Relaxed structures from a DFT study of interstitial H in amorphous In-Ga-Zn oxide (In:Ga:Zn = 10:1:1)

They can include metastable forms and reference structures, such as a clean host or a free molecule. Learned potentials proposed many of the starting structures, and made any amorphous part.

A periodic cell (Ga6HIn60O105Zn6, charge -1), relaxed in HSE06:
178
Lattice="13.3139 0 0 0 13.3139 0 0 0 13.3139" pbc="T T T"
In 10.308 2.087 0
O 2.345 4.846 0.089
O 1.812 7.753 0.072
In 12.986 7.867 0.104
In 6.337 3.267 0.232
Zn 10.807 5.739 0.171
In 6.228 6.684 0.264
O 8.624 10.678 0.264
O 1.938 2.329 0.529
O 12.437 2.371 0.457
O 12.729 5.7 0.635
In 6.701 9.659 0.553
In 10.238 9.598 0.783
O 6.126 11.67 0.845
O 4.843 8.466 0.918
In 2.933 9.583 0.93
O 10.026 0.222 1.025
In 12.99 11.495 0.995
In 8.155 12.624 0.954
O 4.683 2.286 1.051
O 4.813 5.473 1.207
In 0.506 1.168 1.43
In 2.953 6.487 1.375
O 9.593 3.167 1.662
Ga 8.491 4.709 1.663
O 1.353 10.699 1.792
In 2.984 3.475 1.947
O 10.011 5.805 1.962
O 11.402 10.764 2.188
O 6.925 0.453 2.349
O 6.974 3.613 2.258
O 7.427 6.26 2.279
O 12.696 7.979 2.331
O 12.838 13.067 2.45
O 2.705 8.193 2.604
In 5.223 12.191 2.595
O 9.488 9.049 2.741
O 6.626 9.383 2.71
O 3.763 10.689 2.719
O 2.159 5.214 2.814
In 11.907 5.874 2.943
In 10.787 12.77 2.934
In 5.641 2.038 2.983
In 5.851 5.23 3.226
O 8.834 11.927 3.229
O 4.19 0.519 3.252
O 1.554 2.019 3.289
Ga 10.316 2.933 3.318
O 12.027 3.696 3.286
In 4.755 8.694 3.301
O 4.363 3.667 3.516
In 8.708 7.245 3.497
Ga 2.044 10.919 3.495
In 11.43 9.165 3.607
In 1.077 7.868 3.844
O 10.007 1.232 3.983
O 4.649 6.724 3.981
In 7.917 10.233 4.073
In 7.806 0.15 4.301
Ga 2.734 0.897 4.263
O 10.612 7.087 4.28
O 6.319 11.818 4.38
O 1.879 12.539 4.432
O 13.164 6.339 4.505
In 0.16 3.08 4.62
O 9.531 4.018 4.598
O 1.025 9.84 4.591
In 3.222 5.34 4.699
O 6.673 1.897 4.829
O 11.446 12.364 4.931
O 6.857 5.254 5.066
O 8.105 8.431 5.153
O 4.417 9.616 5.175
Zn 7.735 3.563 5.303
In 0.069 12.616 5.423
O 1.609 4.242 5.478
O 2.19 7.109 5.504
O 11.597 9.362 5.638
O 13.047 1.359 5.803
O 3.346 1.589 5.816
In 10.514 0.607 6.047
Ga 10.564 4.148 6.167
In 5.339 11.227 6.168
O 8.608 13.183 6.188
O 12.393 4.031 6.311
O 4.271 4.225 6.304
In 10.73 7.541 6.298
In 5.32 1.906 6.515
In 0.558 5.852 6.455
In 3.312 8.581 6.549
Zn 2.676 3.207 6.748
O 7.236 10.526 6.713
O 9.933 2.556 6.877
In 5.823 5.419 6.908
O 10.056 5.683 6.98
In 13.128 9.53 7.016
O 5.782 13.138 7.121
O 6.895 3.303 7.178
In 7.506 8.537 7.233
O 0.333 11.612 7.245
O 4.51 7.157 7.417
O 12.626 7.36 7.355
O 1.724 9.242 7.717
In 12.707 2.129 7.773
O 9.502 8.295 7.849
O 4.2 10.504 7.803
O 11.39 0.32 7.909
O 7.275 6.504 7.944
In 7.787 12.288 7.851
O 1.343 2.985 8.118
O 1.894 5.834 8.1
In 8.491 2.724 8.387
In 2.24 11.149 8.443
O 2.845 13.096 8.361
O 4.472 1.908 8.509
H 11.66 3.067 8.839
In 9.212 6.184 8.808
Zn 12.863 12.511 8.819
Ga 3.408 6.591 8.878
O 12.068 9.528 9.006
Zn 10.095 9.719 9.052
O 9.264 11.492 9.123
In 4.823 13.106 9.077
O 8.526 0.81 9.24
O 4.913 5.345 9.194
In 2.271 1.534 9.333
O 6.726 8.782 9.258
O 0.222 0.942 9.401
O 9.534 4.159 9.547
In 12.421 7.378 9.514
O 6.526 11.821 9.495
Zn 10.313 13.187 9.562
In 1.263 4.547 9.685
O 12.697 5.358 9.741
In 5.124 9.993 9.741
In 5.056 3.34 9.827
In 6.15 6.911 9.941
O 3.776 8.288 9.866
O 7.114 3.121 10.096
O 10.519 7.012 10.194
O 1.038 11.256 10.183
O 2.954 3.48 10.361
In 11.476 3.798 10.54
O 3.99 11.628 10.465
O 11.827 12.334 10.547
O 2.406 6.215 10.632
O 8.008 6.26 10.685
In 12.57 10.371 10.922
In 8.056 11.006 10.947
In 7.411 1.16 10.996
O 9.59 9.643 10.998
O 5.336 0.752 11.055
O 0.11 8.285 11.176
O 2.189 0.856 11.282
O 10.964 1.718 11.319
O 0.14 3.265 11.259
In 2.249 8.257 11.319
In 12.938 0.941 11.421
In 8.407 4.285 11.403
In 9.221 7.747 11.663
O 6.205 10.244 11.747
In 3.668 5.051 11.834
O 5.22 6.444 11.775
In 2.248 12.094 11.751
O 4.939 3.36 11.992
O 7.659 12.753 12.109
In 5.396 12.164 12.162
O 10.362 4.33 12.276
O 2.572 10.095 12.315
In 3.639 1.566 12.609
O 8.08 2.371 12.582
O 12.266 10.012 13
O 0.406 12.969 12.971
O 7.743 7.996 13.131
In 0.418 3.967 13.194
O 10.78 7.736 13.175
O 3.699 12.83 13.17
O 7.61 4.958 13.274

A periodic cell (Ga6HIn60O105Zn6, charge -1), relaxed in r2SCAN:
178
Lattice="13.3139 0 0 0 13.3139 0 0 0 13.3139" pbc="T T T"
O 8.729 10.718 0.026
O 12.51 2.217 0.092
Zn 10.848 5.742 0.119
O 1.925 7.729 0.083
In 6.285 3.349 0.238
O 2.418 4.87 0.152
In 13.11 7.822 0.151
In 6.27 6.7 0.258
O 1.918 2.383 0.522
In 10.469 9.724 0.512
In 6.88 9.616 0.606
O 12.73 5.692 0.792
O 6.23 11.584 0.901
In 8.199 12.626 0.92
O 10.066 0.24 1.001
O 4.995 8.471 1.034
In 3.025 9.575 1.008
O 4.679 2.292 1.051
O 4.881 5.419 1.194
In 13.171 11.471 1.194
In 0.52 1.176 1.415
In 3.048 6.481 1.442
O 9.598 3.148 1.626
Ga 8.513 4.718 1.64
O 10.009 5.812 1.872
In 3.01 3.478 1.968
O 1.501 10.675 2.019
O 7.416 6.259 2.244
O 11.434 10.879 2.162
O 6.968 0.458 2.332
O 7.01 3.614 2.264
O 12.831 8.033 2.344
O 9.645 9.045 2.349
O 2.788 8.194 2.649
In 5.284 12.234 2.587
O 12.899 13.152 2.588
O 3.934 10.649 2.828
O 2.163 5.215 2.852
In 11.889 5.864 2.903
O 6.905 9.213 2.872
In 5.676 2.045 2.973
In 10.815 12.781 2.966
O 12.058 3.611 3.127
O 4.195 0.537 3.182
In 5.884 5.221 3.244
O 1.602 2.021 3.276
Ga 10.326 2.908 3.275
In 8.664 7.484 3.26
In 4.901 8.67 3.348
O 8.857 11.906 3.284
O 4.388 3.657 3.546
In 11.408 9.163 3.459
Ga 2.247 10.868 3.685
In 1.107 7.841 3.847
O 9.992 1.229 3.987
O 4.645 6.697 3.972
O 10.579 7.146 4.115
Ga 2.776 0.887 4.24
In 7.879 0.212 4.31
In 7.893 10.357 4.36
O 6.314 11.899 4.426
In 0.174 3.097 4.548
O 9.522 3.999 4.537
O 13.135 6.316 4.471
O 1.963 12.526 4.519
In 3.232 5.322 4.745
O 6.71 1.926 4.82
O 1.372 9.737 4.851
O 11.47 12.386 4.992
O 6.839 5.297 5.103
O 8.418 8.473 5.206
Zn 7.729 3.621 5.276
O 4.609 9.529 5.268
In 0.109 12.72 5.435
O 1.616 4.217 5.497
O 2.158 7.051 5.524
O 11.645 9.402 5.497
O 12.981 1.433 5.809
O 3.407 1.526 5.799
In 10.588 0.677 6.085
O 12.362 4.089 6.122
Ga 10.54 4.22 6.094
In 10.593 7.644 6.139
In 5.341 11.269 6.222
O 8.658 13.257 6.236
O 4.29 4.167 6.33
In 0.466 5.833 6.426
In 5.358 1.934 6.521
In 3.201 8.638 6.503
O 7.333 10.571 6.632
Zn 2.701 3.109 6.693
In 5.778 5.455 6.937
O 9.988 5.751 6.856
In 13.111 9.617 6.937
O 10.074 2.642 6.951
O 6.923 3.331 7.144
In 7.542 8.542 7.237
O 5.817 13.168 7.157
O 12.531 7.401 7.285
O 0.297 11.723 7.302
O 4.341 7.118 7.372
In 12.646 2.394 7.779
O 1.648 9.248 7.789
O 4.13 10.596 7.805
O 7.291 6.492 7.945
O 9.548 8.287 7.868
In 7.832 12.357 7.916
O 11.404 0.54 8.012
O 1.418 2.951 8.048
O 1.625 6.017 8.202
In 8.482 2.734 8.352
O 2.754 13.128 8.421
O 4.466 1.905 8.503
In 2.165 11.162 8.515
O 12.433 4.197 8.836
In 9.294 6.186 8.76
Zn 12.86 12.729 8.844
Ga 3.311 6.651 8.886
O 12.043 9.641 8.943
Zn 10.087 9.819 9.001
O 6.517 8.77 9.065
In 4.774 13.113 9.078
O 8.477 0.842 9.238
O 4.859 5.38 9.184
O 9.339 11.613 9.237
In 2.212 1.559 9.4
In 12.469 7.571 9.377
O 9.514 4.134 9.524
O 6.513 11.822 9.505
O 0.103 1.237 9.568
In 1.155 4.537 9.61
Zn 10.323 0.07 9.689
In 4.984 3.373 9.806
O 3.705 8.351 9.838
In 5.072 10.023 9.765
In 6.178 6.923 9.916
O 7.055 3.142 10.061
O 10.799 6.677 10.189
O 1.01 11.252 10.297
O 2.858 3.476 10.382
O 8.987 9.248 10.498
O 3.951 11.659 10.494
In 11.387 3.845 10.564
O 2.392 6.234 10.614
O 8.076 6.258 10.627
O 11.878 12.482 10.59
In 7.317 1.185 10.98
In 12.509 10.421 11.001
In 8.053 10.985 11.007
O 5.247 0.762 11.086
O 0.139 8.252 11.103
O 10.881 1.762 11.183
O 13.3 4.281 11.339
In 2.255 8.301 11.333
O 2.108 0.857 11.369
In 8.348 4.276 11.368
In 12.85 0.838 11.568
In 9.345 7.641 11.636
H 10.805 10.141 11.643
In 3.642 5.102 11.819
O 5.243 6.485 11.762
O 6.168 10.206 11.777
In 2.243 12.085 11.844
O 4.905 3.398 11.972
O 7.587 12.786 12.115
In 5.388 12.125 12.206
O 10.291 4.298 12.316
O 2.69 10.104 12.396
In 3.653 1.572 12.601
O 8.033 2.376 12.568
O 10.931 7.708 13.045
O 7.859 7.953 13.148
O 0.475 12.897 13.1
In 10.228 2.109 13.235
O 7.615 4.971 13.249
O 12.653 9.918 13.199
In 0.474 4.042 13.277
O 3.735 12.833 13.259

A periodic cell (Ga6HIn60O105Zn6, charge -1), relaxed in HSE06:
178
Lattice="13.3139 0 0 0 13.3139 0 0 0 13.3139" pbc="T T T"
O 12.536 2.267 0.113
O 2.432 4.9 0.142
O 1.847 7.747 0.093
O 8.73 10.685 0.098
In 6.286 3.355 0.235
Zn 10.828 5.754 0.191
In 6.258 6.7 0.247
In 13.043 7.883 0.172
O 1.94 2.411 0.525
In 6.761 9.643 0.525
O 12.72 5.725 0.808
In 10.346 9.649 0.751
O 6.206 11.646 0.847
O 4.859 8.431 0.939
In 8.202 12.622 0.917
O 10.054 0.258 1.002
O 4.696 2.288 1.047
In 2.959 9.598 0.969
In 13.079 11.483 1.14
O 4.894 5.428 1.192
In 0.545 1.188 1.383
In 3.067 6.524 1.415
O 9.63 3.18 1.653
Ga 8.506 4.716 1.653
O 1.439 10.716 1.928
In 3.037 3.506 1.954
O 10.013 5.815 1.977
O 11.414 10.832 2.248
O 7.013 3.608 2.254
O 7.438 6.264 2.278
O 6.982 0.432 2.357
O 12.748 8.041 2.372
O 12.856 13.162 2.479
O 2.738 8.221 2.632
In 5.317 12.17 2.611
O 9.518 9.062 2.664
O 6.678 9.401 2.693
O 2.217 5.241 2.828
O 3.851 10.681 2.783
In 11.937 5.872 2.938
In 5.691 2.018 2.965
In 10.821 12.809 2.969
O 4.24 0.494 3.199
O 12.074 3.647 3.179
In 5.883 5.218 3.232
O 8.881 11.933 3.233
O 1.609 2.016 3.268
Ga 10.346 2.929 3.308
In 4.816 8.703 3.324
In 8.739 7.27 3.446
O 4.415 3.647 3.518
In 11.423 9.17 3.587
Ga 2.153 10.914 3.61
O 4.657 6.719 3.924
In 1.106 7.885 3.861
O 10.023 1.243 4
In 7.956 10.249 4.08
Ga 2.806 0.894 4.22
In 7.874 0.16 4.327
O 10.635 7.11 4.256
O 6.385 11.818 4.415
O 13.185 6.349 4.488
O 1.928 12.562 4.472
In 0.2 3.092 4.566
O 9.545 3.992 4.592
In 3.248 5.363 4.724
O 1.159 9.825 4.725
O 6.719 1.895 4.816
O 11.508 12.421 4.979
O 6.862 5.284 5.079
O 8.163 8.447 5.138
O 4.516 9.569 5.229
Zn 7.732 3.592 5.277
O 1.646 4.232 5.467
O 2.196 7.107 5.521
In 0.13 12.745 5.47
O 11.613 9.387 5.602
O 13.009 1.449 5.82
O 3.444 1.55 5.772
In 10.594 0.67 6.093
O 12.402 4.101 6.139
Ga 10.581 4.194 6.141
In 5.407 11.207 6.208
O 8.672 13.261 6.241
O 4.298 4.231 6.293
In 10.748 7.566 6.273
In 0.539 5.829 6.428
In 5.389 1.88 6.519
In 3.282 8.618 6.569
Zn 2.739 3.136 6.68
O 7.332 10.553 6.737
In 5.817 5.438 6.925
O 10.034 5.712 6.928
In 13.149 9.67 6.927
O 10.099 2.621 6.988
O 6.94 3.301 7.146
O 5.822 13.131 7.138
In 7.551 8.534 7.231
O 0.348 11.751 7.298
O 4.393 7.1 7.4
O 12.619 7.348 7.351
O 1.685 9.296 7.726
In 12.681 2.36 7.797
O 4.16 10.576 7.794
O 7.314 6.468 7.947
O 9.551 8.265 7.851
In 7.829 12.324 7.892
O 11.46 0.509 7.995
O 1.446 2.915 8.035
O 1.723 5.924 8.174
In 8.499 2.742 8.375
O 2.792 13.139 8.422
O 4.524 1.897 8.5
In 2.21 11.179 8.496
In 9.286 6.181 8.796
O 12.061 9.657 8.835
O 12.451 4.122 8.876
Ga 3.346 6.612 8.903
Zn 12.921 12.716 8.898
O 6.465 8.717 9.044
Zn 10.092 9.799 9.02
In 4.801 13.106 9.07
O 8.497 0.849 9.243
O 4.887 5.352 9.193
O 9.327 11.598 9.21
In 2.231 1.556 9.402
In 12.427 7.641 9.413
O 6.513 11.822 9.502
Zn 10.322 0.009 9.612
O 0.125 1.235 9.612
O 9.528 4.138 9.557
In 1.162 4.516 9.604
In 5.06 9.997 9.747
In 5.012 3.354 9.813
O 3.663 8.348 9.837
In 6.199 6.887 9.913
O 7.079 3.145 10.084
O 10.769 6.751 10.206
O 0.964 11.337 10.229
O 2.877 3.481 10.356
O 8.873 9.249 10.462
O 3.943 11.638 10.463
In 11.403 3.848 10.605
O 2.4 6.221 10.615
O 11.833 12.497 10.617
O 8.088 6.265 10.655
In 7.362 1.186 10.992
In 12.503 10.443 10.966
In 8.019 11.01 10.953
O 5.303 0.746 11.077
O 0.136 8.276 11.11
O 10.896 1.818 11.247
H 10.87 9.838 11.233
O 13.308 4.355 11.348
In 2.234 8.267 11.34
O 2.18 0.866 11.353
In 8.365 4.286 11.391
In 12.796 0.839 11.578
In 9.316 7.707 11.646
O 5.257 6.44 11.747
In 3.646 5.078 11.802
O 6.141 10.236 11.761
In 2.236 12.102 11.802
O 4.904 3.377 11.973
O 7.646 12.771 12.097
In 5.385 12.155 12.175
O 10.291 4.343 12.34
O 2.562 10.11 12.363
In 3.669 1.563 12.617
O 8.038 2.389 12.582
O 10.823 7.738 13.144
O 7.801 7.984 13.141
O 0.451 12.911 13.057
O 12.444 9.953 13.195
O 3.719 12.824 13.21
In 10.237 2.128 13.272
In 0.485 4.086 13.275
O 7.617 4.978 13.268

A periodic cell (Ga6HIn60O105Zn6, charge -1), relaxed in r2SCAN:
178
Lattice="13.3139 0 0 0 13.3139 0 0 0 13.3139" pbc="T T T"
O 2.344 4.871 0.137
Zn 10.794 5.614 0.128
O 1.848 7.757 0.053
In 13.024 7.775 0.087
O 8.679 10.739 0.094
In 6.306 3.298 0.243
In 6.262 6.702 0.294
O 1.879 2.38 0.507
In 6.817 9.643 0.635
In 10.303 9.602 0.58
O 12.693 5.627 0.733
O 6.208 11.63 0.904
In 8.147 12.667 0.916
O 4.96 8.493 1.023
In 2.999 9.565 0.965
In 13.076 11.42 1.011
O 10.003 0.247 1.059
O 4.646 2.325 1.097
In 0.463 1.14 1.29
O 4.817 5.504 1.264
In 2.948 6.49 1.41
O 9.569 3.122 1.641
Ga 8.476 4.701 1.659
O 9.984 5.77 1.891
O 1.397 10.632 1.881
In 2.926 3.481 1.988
O 11.408 10.793 2.075
O 6.915 0.517 2.342
O 6.965 3.638 2.281
O 7.389 6.262 2.272
O 12.762 7.97 2.309
O 12.87 13.087 2.434
O 9.541 9.073 2.482
In 5.186 12.28 2.545
O 2.733 8.195 2.652
O 3.843 10.673 2.714
O 2.112 5.248 2.867
In 11.862 5.832 2.914
O 6.817 9.209 2.891
In 10.783 12.719 2.86
In 5.637 2.099 3.024
O 12.011 3.589 3.178
O 4.187 0.586 3.276
O 1.527 2.026 3.273
Ga 10.296 2.867 3.301
In 5.824 5.257 3.274
In 8.632 7.442 3.343
In 4.818 8.678 3.339
O 8.812 11.911 3.27
In 11.395 9.166 3.474
O 4.32 3.694 3.563
Ga 2.147 10.825 3.563
In 1.034 7.764 3.834
O 10.014 1.165 3.999
O 4.65 6.738 4.129
O 10.564 7.129 4.128
In 7.808 0.205 4.29
Ga 2.707 0.924 4.252
In 7.868 10.347 4.321
O 6.256 11.9 4.374
O 1.985 12.492 4.424
O 13.102 6.211 4.511
In 0.099 3.054 4.609
O 9.52 3.86 4.67
O 1.068 9.787 4.681
In 3.146 5.334 4.767
O 11.521 12.209 4.814
O 6.662 1.945 4.904
O 6.836 5.225 5.118
O 8.377 8.477 5.248
O 4.361 9.693 5.161
In 0.139 12.581 5.305
Zn 7.719 3.572 5.383
O 1.513 4.22 5.543
O 2.113 7.093 5.516
O 11.491 9.474 5.502
O 12.959 1.275 5.779
O 3.246 1.587 5.843
In 10.634 0.395 5.943
In 10.563 7.671 6.148
In 5.267 11.327 6.173
O 8.656 13.179 6.168
O 12.277 3.869 6.323
Ga 10.446 4.097 6.285
O 4.238 4.194 6.328
In 5.218 1.954 6.531
In 3.242 8.594 6.489
In 0.386 5.787 6.571
O 7.24 10.597 6.608
Zn 2.622 3.22 6.799
In 13.165 9.564 6.759
In 5.74 5.508 6.909
O 10.048 5.769 6.886
O 12.566 7.525 7.105
O 5.764 13.216 7.124
O 0.299 11.643 7.198
O 6.761 3.395 7.287
In 7.505 8.627 7.278
O 4.54 7.271 7.386
O 1.688 9.241 7.716
In 12.733 2.109 7.81
O 4.193 10.573 7.822
O 11.25 0.35 7.904
O 7.214 6.609 7.918
O 9.514 8.32 7.941
In 7.785 12.408 7.887
O 2.062 5.825 7.976
O 1.308 2.967 8.169
H 7.028 3.289 8.232
In 9.557 2.529 8.284
In 2.193 11.153 8.442
O 2.791 13.107 8.387
O 4.367 1.955 8.526
In 9.143 6.245 8.714
Zn 12.728 12.503 8.71
O 12.786 5.455 8.818
Ga 3.453 6.671 8.851
O 12.078 9.558 8.921
O 8.547 0.875 9.135
Zn 10.137 9.808 9.052
In 4.78 13.166 9.099
O 11.44 2.736 9.236
O 4.92 5.417 9.191
O 9.212 11.502 9.217
In 12.46 7.468 9.273
O 6.804 8.897 9.299
In 2.212 1.532 9.414
O 0.182 0.846 9.505
O 9.377 4.299 9.479
O 6.511 11.916 9.498
In 1.292 4.689 9.595
In 5.163 10.09 9.749
Zn 10.213 13.17 9.824
In 4.965 3.387 9.87
O 3.89 8.338 9.872
O 7.012 3.168 10.025
In 6.116 7.03 9.979
O 10.71 6.69 10.207
In 11.43 4.51 10.292
O 1.164 11.081 10.27
O 2.876 3.532 10.417
O 11.851 12.152 10.443
O 4.027 11.694 10.53
O 2.432 6.318 10.576
O 8.004 6.348 10.653
In 7.396 1.218 10.881
In 12.642 10.255 10.883
O 9.727 9.563 11.016
O 5.303 0.833 11.075
O 0.133 8.196 11.077
In 8.122 10.951 11.072
O 13.312 4.221 11.193
O 2.242 0.861 11.35
In 8.313 4.291 11.319
In 2.279 8.345 11.282
In 12.619 0.705 11.436
O 10.551 1.046 11.423
In 9.317 7.65 11.637
O 5.209 6.506 11.818
O 6.238 10.241 11.784
In 2.282 12.102 11.796
In 3.621 5.133 11.851
O 4.885 3.438 12.037
O 7.606 12.815 12.082
O 10.321 4.247 12.184
In 5.439 12.192 12.184
O 2.706 10.107 12.358
O 8.003 2.39 12.546
In 3.687 1.591 12.63
O 0.421 12.856 12.938
O 12.352 9.924 12.981
In 0.414 3.986 13.149
O 10.858 7.631 13.116
In 10.177 2.078 13.201
O 7.837 7.996 13.154
O 12.453 2.183 13.284
O 7.608 4.972 13.255
O 3.766 12.842 13.278

A periodic cell (Ga6HIn60O105Zn6, charge -1), relaxed in HSE06:
178
Lattice="13.3139 0 0 0 13.3139 0 0 0 13.3139" pbc="T T T"
O 2.358 4.861 0.128
Zn 10.805 5.622 0.139
O 1.83 7.742 0.059
In 13.012 7.789 0.096
O 8.67 10.737 0.125
In 6.3 3.312 0.227
In 6.255 6.706 0.279
O 1.881 2.377 0.512
In 10.294 9.61 0.595
In 6.803 9.653 0.631
O 12.701 5.639 0.734
O 6.196 11.641 0.908
In 8.132 12.669 0.9
O 4.946 8.52 1.008
In 2.985 9.563 0.964
In 13.063 11.426 0.991
O 9.968 0.25 1.086
O 4.66 2.319 1.08
In 0.457 1.14 1.251
O 4.827 5.531 1.252
In 2.945 6.474 1.405
O 9.581 3.122 1.653
Ga 8.476 4.696 1.653
O 9.995 5.754 1.903
O 1.389 10.651 1.857
In 2.929 3.455 1.992
O 11.408 10.789 2.077
O 6.96 3.63 2.258
O 7.407 6.25 2.288
O 12.756 7.982 2.309
O 6.929 0.485 2.372
O 12.837 13.099 2.361
O 9.551 9.048 2.485
O 2.727 8.183 2.628
In 5.204 12.246 2.582
O 3.821 10.672 2.734
O 2.136 5.221 2.851
In 11.863 5.836 2.925
O 6.789 9.247 2.871
In 10.782 12.715 2.868
In 5.649 2.079 3.007
O 12.003 3.61 3.22
O 4.194 0.568 3.254
O 1.534 2.03 3.279
Ga 10.295 2.87 3.321
In 5.825 5.248 3.26
In 4.811 8.677 3.328
In 8.65 7.425 3.351
O 8.84 11.895 3.353
O 4.34 3.677 3.533
In 11.393 9.16 3.471
Ga 2.112 10.852 3.542
In 1.041 7.782 3.822
O 10.033 1.163 4.014
O 4.642 6.731 4.081
O 10.566 7.125 4.144
Ga 2.721 0.925 4.235
In 7.806 0.184 4.314
In 7.856 10.326 4.318
O 6.259 11.885 4.402
O 1.955 12.511 4.412
O 13.116 6.241 4.496
In 0.106 3.06 4.617
O 9.509 3.837 4.699
In 3.15 5.333 4.745
O 1.084 9.78 4.66
O 11.566 12.252 4.816
O 6.647 1.92 4.9
O 6.803 5.206 5.115
O 8.348 8.469 5.228
O 4.423 9.651 5.184
Zn 7.697 3.56 5.387
In 0.158 12.631 5.367
O 1.509 4.236 5.535
O 2.125 7.09 5.489
O 11.513 9.458 5.491
O 13.014 1.311 5.806
O 3.273 1.588 5.824
In 10.621 0.383 5.947
In 10.587 7.665 6.158
In 5.296 11.291 6.2
O 8.648 13.202 6.197
O 12.28 3.885 6.33
Ga 10.45 4.1 6.299
O 4.211 4.237 6.311
In 5.225 1.907 6.538
In 3.251 8.571 6.465
In 0.407 5.811 6.551
O 7.26 10.581 6.627
In 13.178 9.564 6.745
Zn 2.623 3.217 6.776
In 5.726 5.51 6.901
O 10.057 5.777 6.894
O 12.581 7.531 7.115
O 5.767 13.192 7.141
O 0.299 11.639 7.207
O 6.721 3.379 7.28
In 7.512 8.609 7.274
O 4.527 7.263 7.394
O 1.709 9.273 7.655
In 12.733 2.142 7.819
O 4.202 10.595 7.838
O 11.275 0.376 7.883
O 7.222 6.592 7.902
O 9.511 8.32 7.924
In 7.79 12.402 7.9
O 2.026 5.872 7.997
O 1.32 2.97 8.17
H 7.012 3.27 8.21
In 9.571 2.533 8.309
In 2.205 11.154 8.429
O 2.797 13.107 8.406
O 4.383 1.942 8.529
In 9.147 6.24 8.713
Zn 12.741 12.529 8.718
O 12.777 5.468 8.855
Ga 3.445 6.679 8.863
O 12.073 9.546 8.945
Zn 10.131 9.8 9.066
In 4.782 13.146 9.109
O 8.558 0.886 9.163
O 4.915 5.416 9.186
O 9.213 11.511 9.219
O 11.446 2.746 9.253
In 12.448 7.468 9.286
O 6.752 8.859 9.275
In 2.216 1.537 9.411
O 0.184 0.872 9.522
O 9.385 4.306 9.49
O 6.516 11.894 9.495
In 1.288 4.698 9.595
In 5.148 10.069 9.752
Zn 10.212 13.167 9.843
In 4.968 3.386 9.856
O 3.84 8.35 9.877
O 7.008 3.177 10.04
In 6.126 6.995 9.969
O 10.693 6.707 10.206
O 1.167 11.117 10.242
In 11.434 4.517 10.306
O 2.885 3.547 10.389
O 11.858 12.149 10.441
O 4.039 11.675 10.536
O 2.438 6.308 10.588
O 8.008 6.346 10.652
In 7.394 1.23 10.89
In 12.678 10.266 10.875
O 9.645 9.556 11.002
O 5.323 0.81 11.066
O 0.137 8.207 11.076
In 8.093 10.965 11.054
O 0.004 4.24 11.2
O 2.28 0.863 11.334
In 8.322 4.293 11.321
In 2.269 8.324 11.303
In 12.614 0.696 11.432
O 10.566 1.033 11.461
In 9.298 7.655 11.643
In 3.623 5.116 11.84
O 5.213 6.484 11.803
O 6.234 10.252 11.784
In 2.293 12.104 11.776
O 4.878 3.42 12.025
O 7.608 12.815 12.08
O 10.318 4.263 12.186
In 5.439 12.191 12.18
O 2.636 10.102 12.369
O 8.003 2.398 12.547
In 3.697 1.578 12.631
O 0.416 12.859 12.912
O 12.336 9.937 12.966
In 0.423 4.002 13.146
O 10.844 7.651 13.113
In 10.179 2.072 13.22
O 7.808 8 13.15
O 3.763 12.837 13.244
O 12.458 2.208 13.285
O 7.604 4.974 13.253
